Relaxed structures from a DFT study of these cases:
- Hf on In's site with added H near the interface of amorphous HfO2 on amorphous In3GaZn2O8
- Hf on In's site near the interface of amorphous HfO2 on amorphous In3GaZn2O8

They can include metastable forms and reference structures, such as a clean host or a free molecule. Learned potentials proposed many of the starting structures, and made any amorphous part.

A periodic cell (Ga10HHf41In29O160Zn20, charge +2), relaxed in r2SCAN:
261
Lattice="11 0 0 0 11 0 0 0 26.6804" pbc="T T T"
O 4.356 5.74 0.336
In 1.731 9.248 0.262
O 5.066 0.019 0.526
Ga 0.851 4.079 0.745
O 3.48 8.262 0.741
In 9.649 1.829 0.948
O 10.527 5.396 0.923
Zn 5.051 1.891 1.065
O 0.415 7.788 1.138
O 7.006 5.31 1.429
Zn 6.918 7.399 1.42
O 7.429 9.639 1.475
O 8.867 7.343 1.601
In 9.624 9.393 1.794
O 0.591 2.609 1.919
O 0.712 10.212 1.919
In 1.895 0.949 1.964
O 1.951 5.047 1.991
In 4.869 9.509 1.958
In 3.665 6.51 2.113
Zn 7.216 0.44 2.168
In 8.887 5.266 2.327
O 3.57 2.163 2.411
Zn 5.913 4.129 2.438
Ga 0.737 6.449 2.407
O 9.236 0.41 2.48
O 6.415 2.285 2.487
O 9.146 3.205 2.775
O 5.399 7.615 2.774
O 3.139 10.415 2.958
Zn 3.018 3.799 3.277
O 2.12 7.316 3.327
O 4.597 5.018 3.485
O 5.809 10.731 3.518
O 10.519 5.906 3.678
In 1.555 9.237 3.708
Zn 4.266 0.876 3.808
Zn 7.74 2.39 3.92
O 10.28 9.09 3.907
In 10.981 3.41 3.97
O 7.901 5.643 4.232
O 0.68 1.31 4.282
In 9.968 0.128 4.508
In 5.787 6.578 4.65
In 9.253 7.382 4.669
O 1.852 3.91 4.798
O 8.037 0.694 4.95
O 7.293 8.081 4.959
In 6.658 9.959 5.278
O 3.532 1.399 5.472
O 7.059 3.086 5.633
O 9.809 3.71 5.67
O 3.867 6.919 5.696
Ga 8.106 4.637 5.808
O 1.868 9.263 5.783
In 2.576 5.306 6.141
In 1.562 1.263 6.208
O 6.294 5.44 6.333
O 4.768 9.744 6.337
O 10.701 0.062 6.541
Ga 3.395 8.488 6.512
O 9.928 7.954 6.566
Zn 5.42 3.586 6.692
Ga 4.282 0.456 6.874
In 7.643 1.453 6.934
Zn 0.338 9.207 6.981
O 7.461 10.383 7.179
O 5.576 1.641 7.408
O 3.781 4.218 7.416
O 1 5.562 7.444
O 8.751 5.357 7.474
In 10.565 3.999 7.682
O 2.748 0.341 7.873
O 0.848 2.286 7.936
Ga 9.211 7.084 7.96
O 9.061 2.368 8.095
Zn 6.678 5.925 8.115
O 3.006 8.067 8.316
In 10.335 0.608 8.551
O 7.558 7.533 8.796
Zn 1.493 6.728 8.923
O 0.567 9.712 8.915
O 6.276 4.213 8.962
H 4.6 7.279 9.018
In 7.036 9.698 9.044
O 10.489 7.068 9.321
Zn 5.421 1.353 9.4
Zn 2.113 1.929 9.369
In 4.224 4.436 9.443
In 2.735 9.856 9.466
O 5.023 10.416 9.56
O 7.284 1.244 9.714
O 9.059 10.062 9.662
In 7.994 3.362 9.777
O 10.017 4.274 9.811
O 5.028 6.772 9.751
O 3.967 2.441 9.887
O 2.648 5.614 10.195
Ga 10.448 8.851 10.232
O 10.42 1.198 10.516
O 2.338 0.434 10.745
Ga 9.795 5.922 10.796
O 1.569 7.894 10.858
In 7.022 7.139 11.028
O 1.617 2.925 11.176
O 7.966 5.316 11.175
O 6.753 9.171 11.155
In 8.515 0.576 11.253
Hf 3.518 7.201 11.273
O 9.179 7.688 11.313
O 3.725 9.129 11.471
In 10.575 3.02 11.618
Ga 5.245 10.184 11.552
Zn 0.779 0.388 11.842
O 8.478 2.715 11.781
In 3.577 1.914 11.942
O 10.801 9.666 12.003
O 4.018 4.085 12.096
In 1.988 4.718 12.123
O 5.473 0.933 12.226
O 10.867 5.264 12.187
O 5.298 6.767 12.431
Zn 8.009 4.237 12.909
In 1.21 8.355 12.892
O 10.802 1.476 13.146
O 2.652 6.601 13.091
In 9.065 8.805 13.097
O 8.106 10.715 13.062
Ga 4.945 5.112 13.276
O 2.596 0.98 13.552
O 5.216 9.87 13.635
O 6.362 4.124 13.801
O 10.614 7.506 13.907
O 7.664 7.583 13.947
O 1.184 3.91 13.96
Zn 5.839 8.055 13.966
Hf 6.349 0.45 14.258
O 9.179 4.547 14.411
Hf 10.923 5.565 14.4
Zn 3.392 10.378 14.351
O 2.265 8.747 14.642
Zn 9.755 0.696 14.687
Hf 1.159 1.994 14.711
O 4.291 5.329 15.005
O 5.172 1.94 15.092
O 8.056 0.428 15.421
Hf 3.144 7.025 15.428
O 0.472 10.906 15.354
Zn 8.235 6.717 15.55
O 10.413 2.397 15.668
O 4.912 8 15.657
Hf 5.793 3.905 15.791
O 1.454 5.948 15.788
O 2.441 2.367 16.227
O 9.958 5.945 16.249
O 5.81 10.762 16.16
O 3.089 10.713 16.282
O 7.454 2.805 16.375
Hf 9.233 3.846 16.449
O 6.92 5.462 16.386
Hf 1.339 9.745 16.713
Hf 4.317 1.2 16.863
O 7.655 7.973 17.01
Hf 5.821 8.952 17.215
Hf 7.79 0.932 17.35
O 4.618 3.418 17.346
O 2.51 7.843 17.273
O 10.803 8.286 17.375
O 0.138 4.122 17.573
Hf 0.622 6.398 17.655
O 9.49 10.701 17.668
Hf 2.025 3.322 17.918
O 9.233 2.104 18.242
O 8.62 4.659 18.214
O 5.936 1.284 18.311
Hf 9.047 8.819 18.336
Hf 7.072 6.03 18.357
O 5.311 7.401 18.419
O 4.494 9.922 18.521
O 7.225 10.042 18.514
O 1.283 10.687 18.479
O 3.354 1.875 18.678
O 2.177 5.203 18.693
O 0.886 2.154 19.124
Hf 10.479 0.581 19.249
O 5.975 4.82 19.34
Hf 10.054 3.698 19.441
Hf 3.62 8.167 19.404
Hf 5.235 3.004 19.454
O 10.678 5.888 19.494
O 8.341 7.207 19.483
O 1.507 7.739 19.745
O 10.018 9.495 19.996
Hf 5.9 10.715 20.048
Hf 2.5 0.687 20.114
O 6.829 2.437 20.5
Hf 1.536 5.797 20.641
O 3.637 6.573 20.648
O 4.518 1.048 20.734
O 9.818 1.965 20.709
O 8.713 4.519 20.73
O 2.72 9.726 20.747
O 5.078 9.043 20.907
O 0.63 0.199 21.013
O 0.491 4.01 21.034
O 4.285 3.694 21.14
Hf 9.296 6.363 21.147
Hf 0.705 9.083 21.202
O 7.338 10.662 21.386
O 2.297 1.938 21.729
O 0.109 6.99 21.874
Hf 7.501 3.478 21.994
Hf 0.312 2.159 22.094
O 8.029 7.623 22.093
Hf 4.408 5.498 22.221
O 6.422 5.198 22.388
O 2.268 5.646 22.534
Hf 3.908 9.14 22.609
Hf 4.156 2.156 22.661
Hf 8.211 9.534 22.674
O 1.967 8.569 22.83
O 10.225 9.405 22.8
O 4.206 0.037 23.122
O 8.874 5.378 23.086
O 6.2 2.359 23.257
O 8.91 2.615 23.282
O 4.805 7.372 23.276
O 4.041 4.058 23.625
O 0.605 0.68 23.727
O 0.449 3.262 23.819
Hf 7.272 6.585 23.806
Hf 1.361 6.867 23.833
O 7.282 8.646 24.272
O 8.621 10.922 24.269
Hf 9.734 4.211 24.547
O 3.222 1.839 24.565
Hf 7.528 1.71 24.69
Hf 10.518 10.251 24.695
O 6.143 0.188 24.934
O 10.944 5.91 24.913
O 3.748 9.2 24.866
O 5.767 5.796 25
O 2.812 6.301 25.059
O 0.593 8.501 25.246
Hf 4.137 0.122 25.267
Hf 1.185 1.899 25.268
O 8.063 3.507 25.505
O 8.416 6.264 25.504
Hf 3.872 4.315 25.597
Hf 4.495 7.379 25.594
Hf 7.296 9.88 26.071
O 10.857 0.568 26.208
O 10.616 3.128 26.203
O 9.303 9.148 26.223
O 5.315 3.148 26.337
O 2.189 3.502 26.294
Zn 6.777 4.693 26.303
Hf 10.045 7.114 26.357
O 2.393 0.307 26.515
O 6.043 8.294 26.564
O 7.93 0.96 26.668

A periodic cell (Ga10HHf41In29O160Zn20, charge +2), relaxed in r2SCAN:
261
Lattice="11 0 0 0 11 0 0 0 26.6804" pbc="T T T"
O 4.352 5.755 0.342
In 1.728 9.257 0.266
O 5.072 0.027 0.517
O 3.479 8.273 0.733
Ga 0.841 4.092 0.751
In 9.635 1.846 0.945
O 10.514 5.403 0.916
Zn 5.047 1.891 1.093
O 0.416 7.787 1.134
O 7.007 5.329 1.423
Zn 6.909 7.41 1.437
O 7.419 9.662 1.481
O 8.861 7.354 1.6
In 9.613 9.4 1.79
O 0.596 2.616 1.919
O 0.696 10.217 1.903
In 1.885 0.954 1.978
O 1.947 5.062 1.985
In 4.86 9.523 1.956
In 3.656 6.528 2.12
Zn 7.219 0.458 2.208
In 8.883 5.267 2.331
O 3.574 2.149 2.445
Zn 5.908 4.148 2.427
Ga 0.73 6.456 2.414
O 9.24 0.415 2.456
O 6.445 2.316 2.453
O 9.157 3.21 2.746
O 5.384 7.628 2.774
O 3.121 10.411 2.943
Zn 3.023 3.809 3.26
O 2.108 7.336 3.321
O 4.596 5.03 3.473
O 5.778 10.76 3.497
O 10.505 5.912 3.672
In 1.526 9.251 3.691
Zn 4.21 0.851 3.874
Zn 7.735 2.469 3.914
O 10.257 9.095 3.906
In 10.992 3.374 3.972
O 7.884 5.619 4.243
O 0.694 1.263 4.268
In 9.937 0.143 4.487
In 9.225 7.374 4.641
In 5.77 6.576 4.661
O 1.86 3.901 4.774
O 8.002 0.733 4.87
O 7.28 8.09 4.885
In 6.635 9.959 5.227
O 3.518 1.274 5.569
O 7.016 3.12 5.634
O 9.769 3.628 5.628
O 3.825 6.877 5.674
Ga 8.079 4.647 5.849
O 1.83 9.312 5.761
In 1.556 1.089 6.216
In 2.597 5.235 6.165
O 4.741 9.661 6.242
O 6.312 5.512 6.382
O 10.646 0.018 6.517
Ga 3.34 8.447 6.48
O 9.896 7.843 6.561
Zn 5.456 3.583 6.813
In 7.633 1.457 6.86
Zn 0.254 9.145 6.9
Ga 4.296 0.314 6.988
O 7.574 10.368 7.068
O 5.581 1.585 7.374
O 0.965 5.473 7.401
O 3.797 4.222 7.495
O 8.8 5.216 7.506
In 10.571 3.9 7.635
O 2.71 0.23 7.942
O 0.841 2.188 7.928
Ga 9.212 6.93 7.948
O 9.051 2.317 8.067
Zn 6.324 6.031 8.193
O 2.804 8.054 8.229
In 10.277 0.593 8.533
Zn 1.477 6.644 8.845
O 7.589 7.47 8.759
O 6.28 4.091 8.854
In 7.159 9.579 8.892
O 0.363 9.652 8.855
O 5.201 10.398 8.943
Zn 2.123 1.847 9.348
O 10.488 7.017 9.347
Zn 5.487 1.396 9.367
In 4.267 4.399 9.539
In 2.384 9.729 9.471
H 4.753 9.798 9.571
O 7.295 1.28 9.741
In 8.011 3.371 9.745
O 9.001 10.087 9.696
O 10.046 4.213 9.815
O 5.174 6.491 9.846
O 3.97 2.356 9.886
O 2.626 5.633 10.17
Ga 10.29 8.807 10.209
O 10.402 1.152 10.521
O 2.298 0.348 10.777
Ga 9.777 5.862 10.79
O 1.741 8.033 10.816
In 6.974 7.076 10.983
O 4.05 9.157 10.978
O 6.763 9.169 11.03
Hf 3.673 7.19 11.098
O 1.646 2.899 11.172
O 7.968 5.26 11.167
In 8.469 0.578 11.277
O 9.111 7.639 11.309
In 10.597 2.978 11.601
Zn 0.716 0.324 11.839
O 8.503 2.696 11.797
Ga 5.399 10.083 11.828
In 3.563 1.863 11.921
O 4.056 4.084 12.025
O 10.769 9.582 11.964
In 2.006 4.733 12.072
O 5.483 0.886 12.248
O 10.883 5.262 12.175
O 5.308 6.833 12.493
In 1.223 8.265 12.829
Zn 8.001 4.198 12.912
O 2.7 6.604 12.979
In 9.064 8.771 13.096
O 8.018 10.648 13.055
O 10.818 1.429 13.164
Ga 4.926 5.13 13.246
O 2.647 0.994 13.582
O 5.202 9.804 13.693
O 6.348 4.154 13.802
O 1.21 3.899 13.924
O 10.628 7.473 13.883
O 7.688 7.595 14.022
Zn 5.855 7.965 14.082
Hf 6.365 0.451 14.322
O 9.183 4.518 14.411
Hf 10.924 5.532 14.375
Zn 3.349 10.381 14.397
O 2.286 8.733 14.563
Hf 1.187 2.007 14.697
Zn 9.805 0.685 14.755
O 4.275 5.333 14.98
O 5.191 1.944 15.112
O 8.078 0.466 15.427
Hf 3.123 7.028 15.392
O 0.506 10.895 15.376
Zn 8.267 6.723 15.604
O 10.452 2.404 15.677
O 4.886 7.988 15.726
Hf 5.788 3.933 15.794
O 1.456 5.927 15.756
O 2.453 2.357 16.233
O 9.973 5.939 16.236
O 5.819 10.754 16.169
O 3.101 10.693 16.318
O 7.455 2.828 16.381
O 6.891 5.495 16.401
Hf 9.25 3.842 16.452
Hf 1.338 9.739 16.763
Hf 4.311 1.211 16.879
O 7.651 7.985 17.044
O 2.449 7.84 17.224
O 4.604 3.436 17.347
Hf 5.819 8.955 17.257
Hf 7.796 0.96 17.372
O 10.784 8.29 17.391
O 0.151 4.135 17.573
Hf 0.63 6.404 17.634
O 9.492 10.722 17.681
Hf 2.038 3.336 17.917
O 9.24 2.131 18.237
O 8.634 4.687 18.201
O 5.934 1.302 18.309
Hf 7.082 6.04 18.375
Hf 9.045 8.838 18.365
O 5.318 7.419 18.467
O 4.5 9.941 18.547
O 7.228 10.07 18.534
O 1.283 10.696 18.507
O 3.357 1.885 18.687
O 2.185 5.218 18.689
O 0.893 2.173 19.127
Hf 10.483 0.604 19.265
O 5.982 4.825 19.345
Hf 10.068 3.726 19.444
Hf 5.233 3.02 19.466
O 10.694 5.914 19.487
O 8.348 7.222 19.501
Hf 3.652 8.196 19.475
O 1.542 7.772 19.767
O 10.022 9.519 20.012
Hf 2.499 0.715 20.139
Hf 5.904 10.745 20.07
O 6.833 2.439 20.496
Hf 1.546 5.819 20.642
O 4.517 1.073 20.746
O 9.817 1.992 20.706
O 8.705 4.54 20.713
O 3.653 6.574 20.665
O 2.726 9.763 20.783
O 5.079 9.061 20.93
O 0.626 0.225 21.027
O 0.486 4.036 21.038
O 4.292 3.712 21.152
Hf 9.306 6.375 21.16
Hf 0.712 9.105 21.221
O 7.338 10.675 21.402
O 2.292 1.968 21.742
O 0.12 7.01 21.872
Hf 7.51 3.49 21.991
Hf 0.302 2.182 22.111
O 8.037 7.63 22.099
Hf 4.413 5.513 22.25
O 6.428 5.207 22.393
O 2.267 5.659 22.537
Hf 3.906 9.164 22.646
Hf 4.157 2.179 22.678
Hf 8.218 9.541 22.683
O 1.971 8.585 22.846
O 10.233 9.412 22.807
O 4.201 0.065 23.131
O 8.881 5.384 23.076
O 6.204 2.375 23.249
O 8.923 2.628 23.272
O 4.81 7.387 23.285
O 4.042 4.071 23.641
O 0.603 0.699 23.73
O 0.452 3.284 23.828
Hf 7.276 6.594 23.814
Hf 1.363 6.876 23.842
O 7.287 8.655 24.276
O 8.629 10.933 24.26
O 3.222 1.86 24.577
Hf 9.731 4.229 24.557
Hf 7.535 1.712 24.681
Hf 10.52 10.264 24.704
O 6.144 0.199 24.923
O 10.945 5.922 24.917
O 3.759 9.219 24.871
O 5.768 5.806 25.005
O 2.815 6.315 25.06
O 0.593 8.514 25.249
Hf 4.138 0.144 25.28
Hf 1.183 1.911 25.278
O 8.052 3.515 25.491
O 8.426 6.256 25.494
Hf 3.865 4.325 25.615
Hf 4.5 7.39 25.606
Hf 7.289 9.899 26.082
O 10.855 0.58 26.209
O 10.608 3.138 26.203
O 9.296 9.158 26.222
O 2.179 3.516 26.302
Zn 6.769 4.69 26.308
O 5.298 3.158 26.36
Hf 10.043 7.124 26.364
O 2.391 0.32 26.518
O 7.933 0.969 26.647
O 6.048 8.302 26.566

A periodic cell (Ga10HHf41In29O160Zn20, charge +2), relaxed in r2SCAN:
261
Lattice="11 0 0 0 11 0 0 0 26.6804" pbc="T T T"
In 1.714 9.261 0.263
O 4.337 5.763 0.35
O 5.053 0.031 0.52
O 3.463 8.28 0.74
Ga 0.828 4.09 0.761
O 10.502 5.404 0.937
In 9.632 1.846 0.953
Zn 5.027 1.888 1.105
O 0.406 7.791 1.141
O 7 5.34 1.435
Zn 6.897 7.424 1.44
O 7.408 9.664 1.479
O 8.849 7.355 1.61
In 9.593 9.406 1.792
O 0.577 2.615 1.929
O 0.676 10.228 1.897
In 1.878 0.96 1.972
O 1.936 5.059 1.997
In 4.841 9.529 1.961
In 3.64 6.533 2.129
Zn 7.207 0.469 2.193
O 6.441 2.331 2.45
Zn 5.874 4.151 2.395
In 8.865 5.274 2.357
Ga 0.712 6.451 2.417
O 9.225 0.421 2.462
O 3.562 2.147 2.461
O 9.147 3.221 2.794
O 5.37 7.632 2.776
O 3.098 10.414 2.953
Zn 3.006 3.807 3.271
O 2.088 7.335 3.329
O 4.587 5.027 3.48
O 5.768 10.777 3.479
O 10.49 5.918 3.688
In 1.491 9.251 3.673
Zn 4.186 0.836 3.906
Zn 7.694 2.484 3.933
O 10.232 9.102 3.908
In 10.966 3.388 4.003
O 0.665 1.286 4.291
O 7.877 5.61 4.299
In 9.92 0.147 4.495
In 5.778 6.564 4.656
In 9.216 7.383 4.662
O 1.842 3.907 4.787
O 7.99 0.75 4.875
O 7.265 8.092 4.869
In 6.607 9.96 5.212
O 3.529 1.294 5.6
O 3.83 6.871 5.65
O 7.025 3.13 5.681
O 9.778 3.683 5.702
O 1.761 9.293 5.745
Ga 8.077 4.657 5.922
O 4.664 9.677 6.117
In 1.555 1.105 6.22
In 2.588 5.254 6.156
O 6.303 5.529 6.436
Ga 3.287 8.449 6.4
O 10.62 0.029 6.532
O 9.87 7.826 6.59
Zn 5.429 3.564 6.789
In 7.643 1.425 6.876
Zn 0.225 9.15 6.949
Ga 4.296 0.283 7.038
O 7.52 10.342 7.056
O 5.581 1.566 7.372
O 0.995 5.527 7.423
O 3.813 4.267 7.486
O 8.752 5.205 7.635
In 10.615 3.953 7.664
O 2.67 0.28 7.93
O 0.814 2.217 7.928
Ga 9.128 6.979 7.995
O 8.977 2.305 8.18
Zn 6.158 6.196 8.161
O 2.874 8.074 8.197
H 4.698 9.154 8.42
In 10.311 0.587 8.552
O 7.513 7.538 8.772
O 4.933 10.029 8.767
O 6.205 3.901 8.937
Zn 1.484 6.726 8.869
O 0.476 9.684 8.872
In 7.083 9.751 8.974
Zn 2.116 1.845 9.337
Zn 5.629 1.834 9.329
O 10.473 7.069 9.334
In 4.191 4.446 9.547
In 2.554 9.767 9.494
O 7.075 0.795 9.738
In 8.108 3.646 9.657
O 9.061 10.067 9.664
O 10.153 4.297 9.825
O 5.16 6.494 9.841
O 3.939 2.397 9.875
O 2.594 5.658 10.197
Ga 10.377 8.854 10.211
O 10.417 1.169 10.529
O 2.313 0.389 10.774
Ga 9.843 5.957 10.819
O 1.712 8.016 10.787
In 7 7.137 10.97
O 8.02 5.331 11.138
O 6.721 9.191 11.063
In 8.471 0.602 11.226
O 1.643 2.921 11.188
Hf 3.667 7.201 11.151
O 3.924 9.158 11.245
O 9.145 7.702 11.325
O 8.44 2.739 11.616
In 10.588 3.003 11.581
Ga 5.357 10.14 11.801
Zn 0.745 0.37 11.864
In 3.557 1.882 11.915
O 4.055 4.108 12.027
O 10.816 9.628 11.988
In 2.006 4.741 12.106
O 10.891 5.283 12.2
O 5.461 0.93 12.278
O 5.341 6.824 12.489
In 1.254 8.304 12.829
Zn 8.015 4.188 12.872
O 2.711 6.624 13.002
O 8.061 10.72 13.044
In 9.094 8.829 13.108
O 10.788 1.497 13.156
Ga 4.956 5.131 13.244
O 2.607 0.995 13.567
O 5.231 9.847 13.707
O 6.372 4.137 13.783
O 10.653 7.5 13.882
O 1.216 3.927 13.955
O 7.708 7.648 14.019
Zn 5.867 8.004 14.051
Hf 6.369 0.474 14.316
O 9.186 4.517 14.382
Hf 10.923 5.561 14.387
Zn 3.364 10.4 14.384
O 2.293 8.749 14.587
Zn 9.789 0.704 14.73
Hf 1.176 2.026 14.704
O 4.292 5.339 14.974
O 5.175 1.955 15.108
O 8.082 0.442 15.435
Hf 3.138 7.04 15.401
O 0.494 10.911 15.361
Zn 8.257 6.744 15.59
O 10.439 2.411 15.683
O 4.902 8.001 15.708
Hf 5.79 3.931 15.783
O 1.458 5.955 15.771
O 2.446 2.377 16.235
O 9.959 5.947 16.231
O 5.828 10.785 16.189
O 3.099 10.716 16.308
O 7.453 2.817 16.364
Hf 9.235 3.851 16.442
O 6.908 5.488 16.387
Hf 1.34 9.754 16.742
Hf 4.314 1.225 16.883
O 7.645 7.986 17.045
O 2.474 7.858 17.244
O 4.624 3.438 17.345
Hf 5.815 8.968 17.252
Hf 7.787 0.951 17.369
O 10.787 8.298 17.384
O 0.139 4.145 17.572
Hf 0.628 6.415 17.645
O 9.486 10.721 17.682
Hf 2.021 3.342 17.921
O 9.228 2.13 18.241
O 8.621 4.683 18.2
O 5.933 1.308 18.325
Hf 7.074 6.046 18.366
Hf 9.043 8.838 18.36
O 5.309 7.424 18.454
O 4.491 9.947 18.544
O 7.223 10.068 18.538
O 1.279 10.704 18.494
O 3.352 1.901 18.69
O 2.177 5.224 18.693
O 0.881 2.176 19.126
Hf 10.476 0.605 19.261
O 5.973 4.84 19.346
Hf 10.053 3.725 19.442
Hf 5.23 3.03 19.468
O 10.681 5.914 19.49
O 8.339 7.222 19.498
Hf 3.631 8.195 19.451
O 1.52 7.768 19.758
O 10.015 9.517 20.011
Hf 2.494 0.716 20.132
Hf 5.896 10.746 20.07
O 6.823 2.455 20.509
Hf 1.533 5.82 20.646
O 4.509 1.075 20.748
O 9.812 1.991 20.708
O 8.698 4.54 20.718
O 3.636 6.586 20.666
O 2.716 9.758 20.772
O 5.071 9.065 20.927
O 0.622 0.224 21.022
O 0.478 4.036 21.037
O 4.281 3.718 21.154
Hf 9.294 6.377 21.157
Hf 0.703 9.106 21.217
O 7.332 10.683 21.403
O 2.286 1.968 21.74
O 0.107 7.01 21.876
Hf 7.5 3.5 22.002
Hf 0.297 2.184 22.108
O 8.026 7.632 22.101
Hf 4.399 5.516 22.247
O 6.414 5.215 22.399
O 2.256 5.66 22.541
Hf 3.898 9.163 22.636
Hf 4.148 2.182 22.678
Hf 8.208 9.544 22.681
O 1.961 8.584 22.842
O 10.223 9.418 22.806
O 4.191 0.064 23.131
O 8.866 5.385 23.081
O 6.194 2.38 23.258
O 8.912 2.629 23.28
O 4.8 7.39 23.289
O 4.033 4.075 23.645
O 0.595 0.701 23.73
O 0.44 3.286 23.83
Hf 7.261 6.599 23.817
Hf 1.35 6.88 23.844
O 7.276 8.659 24.277
O 8.617 10.933 24.265
O 3.213 1.863 24.58
Hf 9.719 4.232 24.56
Hf 7.527 1.716 24.685
Hf 10.51 10.267 24.702
O 6.133 0.204 24.929
O 10.934 5.924 24.925
O 3.743 9.22 24.873
O 5.755 5.811 25.013
O 2.802 6.317 25.064
O 0.581 8.516 25.25
Hf 4.125 0.144 25.279
Hf 1.172 1.917 25.277
O 8.039 3.52 25.496
O 8.412 6.26 25.501
Hf 3.853 4.332 25.62
Hf 4.485 7.396 25.61
Hf 7.28 9.9 26.079
O 10.843 0.586 26.207
O 10.595 3.144 26.21
O 9.287 9.157 26.225
O 2.168 3.519 26.308
Zn 6.766 4.704 26.313
O 5.283 3.176 26.389
Hf 10.03 7.125 26.372
O 2.378 0.324 26.52
O 6.035 8.308 26.566
O 7.925 0.973 26.654
